Relaxed surfaces of CuBe2AlS4 (I-4)

Miller indices refer to the conventional cell with roughly a = 5.1 Å, c = 9.9 Å. A slab's termination, or an adsorbate's site, needn't be the most stable one. Unless it was free, the lattice is the bulk crystal's, which may come from another functional.

A (102) slab (6 Al, 12 Be, 6 Cu and 24 S atoms), relaxed in r2SCAN with the first 16 atoms held:
48
Lattice="5.0866 0 0 0 14.3087 0 0 0 23.2693" pbc="T T F"
S 3.801 12.575 10.647
S 3.948 1.759 10.731
Be 0 3.538 10.74
Al 0 7.115 10.74
Cu 0 10.692 10.74
Be 0 14.269 10.74
S 3.829 5.232 10.834
S 3.682 8.894 10.75
S 1.258 3.613 12.435
Cu 2.543 1.73 12.529
Be 2.543 5.307 12.529
S 1.405 7.105 12.519
Be 2.543 8.884 12.529
Al 2.543 12.461 12.529
S 1.139 14.24 12.539
S 1.285 10.578 12.622
S 3.973 5.39 6.897
S 3.731 1.986 6.993
S 3.667 12.481 7.108
S 3.731 8.793 7.213
Cu 4.726 0.09 7.558
Be 4.726 3.666 7.569
Be 4.761 7.046 7.592
Al 4.702 10.698 7.775
Cu 2.71 5.331 8.793
Al 2.575 1.788 8.876
S 1.268 7.169 8.88
Be 2.509 8.862 8.942
Be 2.583 12.569 8.891
S 1.172 3.594 8.981
S 1.466 10.708 8.971
S 1.3 14.213 9.032
S 3.821 8.919 14.231
Al 5.071 3.482 14.317
S 3.732 5.324 14.304
S 3.937 12.45 14.322
S 3.844 1.609 14.389
Be 5.08 10.7 14.394
Be 0.063 14.208 14.422
Cu 0.159 7.106 14.489
Be 2.214 1.666 15.61
Al 2.073 8.789 15.629
Be 2.241 5.252 15.679
Cu 2.172 12.428 15.69
S 1.19 0.056 16.12
S 1.336 3.491 16.118
S 1.007 10.59 16.207
S 1.364 6.884 16.45

A (110) slab (6 Al, 12 Be, 6 Cu and 24 S atoms), relaxed in r2SCAN:
48
Lattice="7.1935 0 0 0 10.062 0 0 0 24.9303" pbc="T T F"
S 3.587 9.077 6.751
S 0.003 3.923 6.897
Be 7.056 2.307 7.888
Be 3.612 0.487 8.05
Al 3.502 7.654 8.343
Be 0.03 4.915 8.571
S 1.779 1.336 8.659
S 5.373 1.369 8.763
S 5.442 6.35 8.782
S 1.678 6.351 8.911
Cu 7.167 0.105 9.221
Cu 3.568 5.227 9.27
S 7.114 3.769 10.501
S 3.513 8.633 10.514
Al 1.763 2.448 10.608
Be 5.434 2.446 10.56
Be 1.795 7.372 10.731
S 3.685 3.638 10.779
Al 5.395 7.392 10.771
S 0.087 8.645 10.804
S 5.509 1.136 12.269
Be 0.002 9.942 12.444
S 1.691 1.137 12.469
Be 3.595 4.911 12.487
Cu 7.187 4.96 12.464
S 1.905 6.168 12.462
Cu 3.604 9.991 12.466
S 5.281 6.167 12.661
S 3.509 3.614 14.126
Be 1.802 2.341 14.199
Al 5.396 2.361 14.159
S 7.106 8.669 14.151
Al 1.833 7.479 14.323
S 0.084 3.602 14.416
Be 5.356 7.477 14.37
S 3.676 8.8 14.429
Cu 0.029 0.196 15.661
Cu 3.623 5.136 15.709
S 1.919 1.32 16.019
S 5.348 1.319 16.149
S 5.417 6.4 16.167
S 1.818 6.367 16.271
Be 3.567 9.946 16.359
Al 0.095 2.623 16.588
Be 7.178 5.518 16.88
Be 3.734 7.338 17.042
S 3.594 8.954 18.034
S 0.009 4.046 18.179

A (103) slab (4 Al, 8 Be, 4 Cu and 16 S atoms), relaxed in r2SCAN with the first 12 atoms held:
32
Lattice="5.0866 0 0 -2.5433 9.1393 0 0 0 24.998" pbc="T T F"
Be 2.543 8.401 10.57
S 3.948 1.027 10.913
Be 0 2.769 11.27
S 3.829 4.412 11.693
Al 0 6.277 11.97
S -1.405 8.02 12.328
Cu 2.543 0.646 12.67
S 1.258 2.511 12.947
Be 2.543 4.154 13.37
S 1.405 5.92 13.713
Be 2.543 7.662 14.07
S 3.829 0.166 14.493
S 3.611 2.012 7.226
Cu -0.077 0.486 7.682
S -1.131 5.327 7.816
Be -0.4 3.517 8.165
Be -0.249 6.755 8.815
S -1.196 8.606 8.883
Al 2.579 1.41 9.137
S 1.154 3.157 9.516
Cu 2.726 4.896 9.712
S 1.299 6.704 10.131
Al 0.015 1.993 14.821
S 3.738 3.811 15.092
Cu 0.114 5.548 15.649
S -1.284 7.39 15.736
Be -0.009 9.11 16.305
Be 2.258 3.519 16.478
S 1.342 1.721 16.58
Al 2.062 7.054 17.147
S 1.375 4.994 17.494
S 1.004 8.692 18

A (121) slab (5 Al, 10 Be, 5 Cu and 20 S atoms), relaxed in r2SCAN with the first 16 atoms held:
40
Lattice="6.1845 0 0 0.091 9.4861 0 0 0 25.7887" pbc="T T F"
S 1.118 5.533 10.746
Al 5.184 4.753 10.953
S 0.128 8.865 11.12
Cu 4.184 8.142 11.508
S 5.112 2.62 11.715
Be 3.092 2.046 12.062
S 4.1 6.066 12.45
Be 2.092 5.435 12.617
S 3.119 0.118 12.964
Al 1.091 8.824 13.172
S 2.129 3.451 13.339
Cu 6.184 2.728 13.726
S 1.02 6.691 13.934
Be 5.184 6.117 14.281
S 6.101 0.651 14.668
Be 4.093 0.02 14.836
S 0.2 7.121 7.876
Cu 5.967 9.174 7.868
S 5.241 1.596 8.471
Be 4.581 6.695 8.613
S 4.328 4.754 8.886
Al 3.531 0.593 9.38
S 3.11 7.945 9.384
Cu 2.409 4.102 9.691
Be 1.039 7.403 9.756
S 2.018 1.989 10.218
Be 6.183 1.368 10.375
S 5.195 4.195 15.112
Al 3.096 3.33 15.355
S 4.282 7.494 15.588
Cu 2.091 6.864 16.113
S 3.062 1.267 16.163
Be 1.006 0.837 16.538
S 2.607 4.724 17.029
Al 5.886 7.11 17.142
Be 5.06 3.922 17.188
S 1.29 8.482 17.569
S 0.032 2.303 17.79
Be 0.997 4.02 17.95
S 5.699 5.364 18.495
